Relaxed structures from a DFT study of N at the coincidence interface of Ir(111) with Al-terminated α-Al2O3(0001)

They can include metastable forms and reference structures, such as a clean host or a free molecule. Learned potentials proposed many of the starting structures, and made any amorphous part.

A periodic cell (Al32Ir71NO48), relaxed in r2SCAN with the first 28 atoms held:
152
Lattice="8.1561 4.7089 0 -8.1561 4.7089 0 0 0 22.6307" pbc="T T T"
O 1.307 0.859 19.34
O 2.683 3.057 19.34
O -2.771 3.213 19.34
O 0.092 3.15 19.34
O 5.385 3.213 19.34
O -1.395 5.411 19.34
O 6.761 5.411 19.34
O -3.987 5.504 19.34
O 4.17 5.504 19.34
O 1.307 5.568 19.34
O 2.683 7.766 19.34
O 0.092 7.859 19.34
Al -1.358 2.355 19.855
Al -5.436 4.71 19.855
Al 2.72 4.71 19.855
Al -1.358 7.064 19.855
Ir 1.306 0.819 21.893
Ir 2.718 3.076 21.893
Ir -2.772 3.174 21.893
Ir 0.058 3.17 21.893
Ir 5.384 3.174 21.893
Ir -1.36 5.43 21.893
Ir 6.796 5.43 21.893
Ir -4.02 5.525 21.893
Ir 1.306 5.528 21.893
Ir 4.136 5.525 21.893
Ir 2.718 7.785 21.893
Ir 0.058 7.879 21.893
Ir -1.352 2.359 1.442
Ir -5.434 4.715 1.44
Ir 2.723 4.716 1.445
Ir -1.352 7.069 1.44
Ir 0.003 0.005 1.481
Ir -4.073 2.358 1.475
Ir 1.366 2.359 1.484
Ir 4.081 2.359 1.474
Ir -2.711 4.714 1.489
Ir 0.008 4.713 1.476
Ir 5.442 4.715 1.485
Ir 1.365 7.07 1.485
Ir -2.711 1.581 3.665
Ir 0.009 1.581 3.669
Ir 2.728 1.577 3.671
Ir -6.789 3.938 3.667
Ir -4.073 3.933 3.663
Ir -1.351 3.933 3.668
Ir 1.369 3.931 3.667
Ir 4.082 3.929 3.668
Ir 6.799 3.929 3.673
Ir -2.71 6.29 3.664
Ir 0.007 6.285 3.665
Ir 2.727 6.292 3.674
Ir -1.332 0.799 5.913
Ir 1.376 0.802 5.927
Ir -5.422 3.137 5.89
Ir -2.701 3.148 5.914
Ir 0.018 3.15 5.912
Ir 2.727 3.141 5.931
Ir 5.464 3.155 5.889
Ir -4.061 5.504 5.905
Ir -1.341 5.501 5.916
Ir 1.378 5.494 5.92
Ir 4.101 5.499 5.911
Ir 0.027 7.853 5.91
Ir -4.057 2.365 8.131
Ir -1.346 2.369 8.094
Ir -8.123 4.701 8.131
Ir -5.4 4.704 8.097
Ir -2.712 4.729 8.113
Ir 0.017 4.72 8.127
Ir 2.764 4.715 8.105
Ir 5.473 4.709 8.09
Ir -4.027 7.069 8.121
Ir -1.338 7.077 8.102
Ir 1.393 7.068 8.101
Ir 1.466 2.307 8.198
N 1.861 2.037 10.161
Ir -2.712 1.579 10.319
Ir -0.027 1.625 10.346
Ir -6.724 3.899 10.291
Ir -1.424 3.921 10.303
Ir 1.431 3.934 10.341
Ir 6.739 3.946 10.308
Ir -4.073 3.992 10.285
Ir 4.111 4.028 10.304
Ir -2.656 6.261 10.299
Ir 2.638 6.254 10.315
Ir 0.013 6.392 10.338
Al 3.987 2.305 12.22
Al -0.024 4.717 12.338
Al 4.053 7.071 12.34
Al -0.008 9.405 12.348
O 0.018 1.654 12.819
O -1.472 3.914 12.833
O 1.398 3.854 12.821
O 6.687 3.918 12.838
O -4.063 4.026 12.812
O 4.087 3.979 12.782
O -2.703 6.216 12.792
O 5.47 6.206 12.836
O 2.609 6.265 12.841
O 0.014 6.379 12.819
O 1.415 8.558 12.828
O 2.604 1.569 12.896
Al -1.375 2.353 13.743
Al -5.45 4.726 13.748
Al 2.712 4.697 13.732
Al -1.397 7.063 13.727
Al 1.362 2.345 14.008
Al -2.741 4.714 13.994
Al 5.417 4.699 13.989
Al 1.346 7.064 14.011
O -1.377 0.891 14.982
O -2.635 3.091 14.981
O -0.099 3.078 14.98
O -5.45 3.245 14.984
O 2.701 3.259 14.996
O -6.718 5.437 15.002
O -4.173 5.423 15.002
O 1.44 5.443 14.979
O 3.978 5.429 14.973
O -1.38 5.603 14.969
O -2.639 7.796 14.977
O -0.107 7.788 14.982
Al 4.066 2.351 15.84
Al -0.012 4.708 15.841
Al 8.142 4.706 15.849
Al 4.07 7.059 15.843
Al -1.366 2.352 16.329
Al -5.444 4.705 16.334
Al 2.711 4.704 16.327
Al -1.367 7.064 16.324
O -0.001 1.461 17.186
O 2.805 1.629 17.185
O -4.077 3.812 17.187
O 4.081 3.816 17.183
O -1.274 3.984 17.179
O 1.254 3.972 17.184
O 6.883 3.983 17.182
O 0 6.169 17.179
O -2.819 6.327 17.182
O 2.806 6.335 17.18
O 5.335 6.325 17.181
O 1.256 8.677 17.187
Al 1.358 2.355 18.172
Al -2.722 4.71 18.171
Al 5.435 4.708 18.171
Al 1.357 7.063 18.171
Al 0 0 18.435
Al -4.079 2.355 18.433
Al 4.078 2.355 18.432
Al 0 4.709 18.433

A slab (Al32Ir72NO48), relaxed in r2SCAN with the first 28 atoms held:
153
Lattice="8.1561 4.7089 0 -8.1561 4.7089 0 0 0 33.25" pbc="T T F"
O 1.308 0.858 13.185
O 0.092 3.149 13.185
O 2.684 3.057 13.185
O -2.77 3.213 13.185
O 5.386 3.213 13.185
O -1.394 5.411 13.185
O 6.762 5.411 13.185
O -3.986 5.504 13.185
O 4.17 5.504 13.185
O 1.308 5.567 13.185
O 2.684 7.766 13.185
O 0.092 7.858 13.185
Al -1.357 2.355 13.699
Al -5.436 4.709 13.699
Al 2.721 4.709 13.699
Al -1.357 7.064 13.699
Ir 1.307 0.819 15.738
Ir 2.719 3.075 15.738
Ir -2.771 3.173 15.738
Ir 0.058 3.17 15.738
Ir 5.385 3.173 15.738
Ir -1.359 5.43 15.738
Ir 6.797 5.43 15.738
Ir -4.02 5.525 15.738
Ir 1.307 5.528 15.738
Ir 4.136 5.525 15.738
Ir 2.719 7.784 15.738
Ir 0.058 7.879 15.738
Al 0.002 0 6.497
Al -4.076 2.355 6.497
Al 4.08 2.355 6.497
Al 0.002 4.709 6.497
O 2.613 1.553 6.673
O 0.041 1.671 6.673
O 1.429 3.84 6.673
O -1.465 3.908 6.673
O 6.691 3.908 6.673
O -4.037 4.026 6.673
O 4.119 4.026 6.673
O -2.649 6.194 6.673
O 5.508 6.194 6.673
O 2.613 6.262 6.673
O 0.041 6.38 6.673
O 1.429 8.549 6.673
Al -1.357 2.355 7.565
Al -5.435 4.709 7.566
Al 2.721 4.709 7.565
Al -1.357 7.064 7.565
Al 1.361 2.355 7.829
Al -2.717 4.709 7.829
Al 5.439 4.709 7.829
Al 1.361 7.064 7.829
O -1.354 0.888 8.834
O -2.629 3.085 8.834
O -0.089 3.091 8.834
O -5.432 3.243 8.834
O 2.724 3.243 8.834
O -6.707 5.439 8.834
O -4.167 5.445 8.834
O 1.449 5.44 8.834
O 3.989 5.445 8.834
O -1.354 5.597 8.834
O -2.629 7.794 8.834
O -0.089 7.8 8.834
Al 0.002 0 9.714
Al -4.076 2.355 9.714
Al 4.08 2.355 9.714
Al 0.002 4.709 9.714
Al -1.357 2.355 10.163
Al -5.435 4.709 10.163
Al 2.721 4.709 10.163
Al -1.357 7.064 10.163
O 0.006 1.463 11.034
O 2.812 1.628 11.034
O -4.072 3.817 11.034
O 4.085 3.817 11.034
O -1.267 3.982 11.034
O 1.266 3.974 11.034
O 6.89 3.982 11.034
O 0.007 6.171 11.034
O -2.812 6.329 11.034
O 2.812 6.337 11.034
O 5.344 6.329 11.034
O 1.266 8.683 11.034
Al 1.361 2.355 12.015
Al -2.717 4.709 12.015
Al 5.439 4.709 12.015
Al 1.361 7.064 12.015
Al 0.002 0 12.284
Al -4.076 2.355 12.284
Al 4.08 2.355 12.284
Al 0.002 4.709 12.284
Ir 0.002 0 17.937
Ir -4.076 2.354 17.945
Ir -1.358 2.357 17.918
Ir 4.079 2.355 17.945
Ir -5.434 4.708 17.919
Ir 0.002 4.71 17.945
Ir 2.72 4.71 17.919
Ir -1.36 7.063 17.919
Ir 1.361 2.358 17.958
Ir -2.717 4.71 17.958
Ir 5.437 4.709 17.958
Ir 1.362 7.063 17.958
Ir -2.713 1.57 20.136
Ir 0.002 1.568 20.134
Ir -6.797 3.928 20.133
Ir -4.076 3.924 20.138
Ir -1.356 3.926 20.138
Ir 1.361 3.927 20.137
Ir 4.079 3.925 20.137
Ir -5.437 6.277 20.136
Ir -2.718 6.28 20.137
Ir 0.002 6.284 20.137
Ir 2.723 6.279 20.137
Ir -1.354 8.635 20.134
Ir -1.363 0.79 22.368
Ir 1.37 0.791 22.368
Ir -5.434 3.14 22.377
Ir -2.716 3.145 22.374
Ir 0.003 3.142 22.377
Ir 2.723 3.144 22.374
Ir 5.439 3.141 22.376
Ir -4.072 5.495 22.375
Ir -1.359 5.493 22.375
Ir 1.365 5.493 22.374
Ir 4.078 5.494 22.375
Ir 0.003 7.842 22.368
Ir 0.003 0.002 24.525
Ir -1.354 2.341 24.587
Ir 1.36 2.34 24.594
Ir -4.083 2.362 24.567
Ir 4.09 2.361 24.565
Ir -5.449 4.717 24.589
Ir -2.716 4.71 24.585
Ir 0.003 4.702 24.567
Ir 2.721 4.711 24.579
Ir 5.456 4.718 24.593
Ir -1.343 7.075 24.588
Ir 1.351 7.075 24.592
Ir -2.767 1.601 26.744
Ir 2.771 1.599 26.744
Ir 0.001 6.221 26.744
Ir 0.002 1.636 26.826
Ir -6.739 3.892 26.826
Ir -4.074 3.928 26.758
Ir -1.359 3.925 26.757
Ir 1.365 3.927 26.757
Ir 4.078 3.926 26.757
Ir 6.746 3.895 26.823
Ir -2.716 6.28 26.757
Ir 2.721 6.277 26.757
N 0.005 0.003 27.877

A slab (Al32Ir72NO48), relaxed in r2SCAN with the first 28 atoms held:
153
Lattice="8.1561 4.7089 0 -8.1561 4.7089 0 0 0 33.25" pbc="T T F"
O 1.308 0.858 13.185
O 0.092 3.149 13.185
O 2.684 3.057 13.185
O -2.77 3.213 13.185
O 5.386 3.213 13.185
O -1.394 5.411 13.185
O 6.762 5.411 13.185
O -3.986 5.504 13.185
O 4.17 5.504 13.185
O 1.308 5.567 13.185
O 2.684 7.766 13.185
O 0.092 7.858 13.185
Al -1.357 2.355 13.699
Al -5.436 4.709 13.699
Al 2.721 4.709 13.699
Al -1.357 7.064 13.699
Ir 1.307 0.819 15.738
Ir 2.719 3.075 15.738
Ir -2.771 3.173 15.738
Ir 0.058 3.17 15.738
Ir 5.385 3.173 15.738
Ir -1.359 5.43 15.738
Ir 6.797 5.43 15.738
Ir -4.02 5.525 15.738
Ir 1.307 5.528 15.738
Ir 4.136 5.525 15.738
Ir 2.719 7.784 15.738
Ir 0.058 7.879 15.738
Al 0.002 0 6.497
Al -4.076 2.355 6.497
Al 4.08 2.355 6.497
Al 0.002 4.709 6.497
O 2.613 1.553 6.672
O 0.041 1.671 6.672
O 1.429 3.84 6.672
O -1.465 3.908 6.672
O 6.691 3.908 6.672
O -4.037 4.026 6.672
O 4.119 4.026 6.672
O -2.649 6.194 6.672
O 5.507 6.194 6.672
O 2.613 6.262 6.672
O 0.041 6.38 6.672
O 1.429 8.549 6.672
Al -1.357 2.355 7.565
Al -5.435 4.709 7.565
Al 2.721 4.709 7.565
Al -1.357 7.064 7.565
Al 1.361 2.355 7.828
Al -2.717 4.709 7.828
Al 5.439 4.709 7.828
Al 1.361 7.064 7.828
O -1.354 0.888 8.833
O -2.629 3.085 8.833
O -0.089 3.091 8.833
O -5.432 3.243 8.833
O 2.724 3.243 8.833
O -6.707 5.439 8.833
O -4.167 5.445 8.833
O 1.449 5.439 8.833
O 3.989 5.445 8.833
O -1.354 5.597 8.833
O -2.629 7.794 8.833
O -0.089 7.8 8.833
Al 0.002 0 9.714
Al -4.076 2.355 9.714
Al 4.08 2.355 9.714
Al 0.002 4.709 9.714
Al -1.357 2.355 10.163
Al -5.435 4.709 10.163
Al 2.721 4.709 10.163
Al -1.357 7.064 10.163
O 0.007 1.463 11.033
O 2.812 1.628 11.033
O -4.072 3.817 11.033
O 4.085 3.817 11.034
O -1.266 3.982 11.033
O 1.266 3.974 11.033
O 6.89 3.982 11.033
O 0.007 6.171 11.033
O -2.812 6.329 11.033
O 2.812 6.337 11.034
O 5.344 6.329 11.033
O 1.266 8.683 11.033
Al 1.361 2.355 12.015
Al -2.717 4.709 12.015
Al 5.44 4.71 12.015
Al 1.361 7.064 12.015
Al 0.002 0 12.284
Al -4.076 2.355 12.284
Al 4.08 2.355 12.284
Al 0.002 4.709 12.284
Ir -4.076 2.354 17.947
Ir -1.359 2.356 17.917
Ir -8.153 4.708 17.949
Ir -5.436 4.708 17.915
Ir 0.001 4.71 17.947
Ir 2.719 4.708 17.916
Ir -4.078 7.062 17.948
Ir -1.359 7.064 17.915
Ir 1.36 2.355 17.955
Ir -2.718 4.711 17.955
Ir 5.437 4.708 17.957
Ir 1.362 7.063 17.955
Ir -2.716 1.571 20.136
Ir 0.001 1.57 20.136
Ir -6.793 3.924 20.136
Ir -4.073 3.923 20.136
Ir -1.357 3.926 20.136
Ir 1.357 3.923 20.135
Ir 4.078 3.924 20.136
Ir 6.8 3.926 20.137
Ir -5.439 6.276 20.136
Ir -2.716 6.284 20.136
Ir 0.001 6.284 20.136
Ir 2.726 6.277 20.136
Ir -1.356 0.786 22.373
Ir 1.363 0.789 22.38
Ir -5.441 3.145 22.359
Ir -2.72 3.138 22.381
Ir 0.006 3.14 22.38
Ir 2.73 3.145 22.36
Ir -4.075 5.495 22.371
Ir -1.356 5.486 22.358
Ir 1.362 5.495 22.371
Ir 4.08 5.498 22.381
Ir -2.714 7.848 22.38
Ir -0.001 7.847 22.381
Ir 0 0.004 24.576
Ir -4.068 2.352 24.583
Ir -1.356 2.352 24.572
Ir 1.354 2.351 24.582
Ir -5.437 4.713 24.573
Ir -2.716 4.707 24.577
Ir 0.003 4.707 24.577
Ir 2.724 4.714 24.572
Ir 5.444 4.712 24.577
Ir -4.071 7.065 24.575
Ir -1.356 7.073 24.579
Ir 1.359 7.066 24.577
Ir 2.71 1.57 26.747
Ir -6.738 3.894 26.746
Ir -4.07 3.917 26.747
Ir 1.357 3.916 26.747
Ir 4.023 3.893 26.746
Ir -1.357 3.989 26.746
Ir -2.713 6.29 26.747
Ir -0.002 6.289 26.747
Ir 2.732 6.277 26.747
Ir -2.762 1.599 26.867
Ir 0.045 1.595 26.865
Ir -1.355 8.58 26.867
N -1.361 0.785 27.943
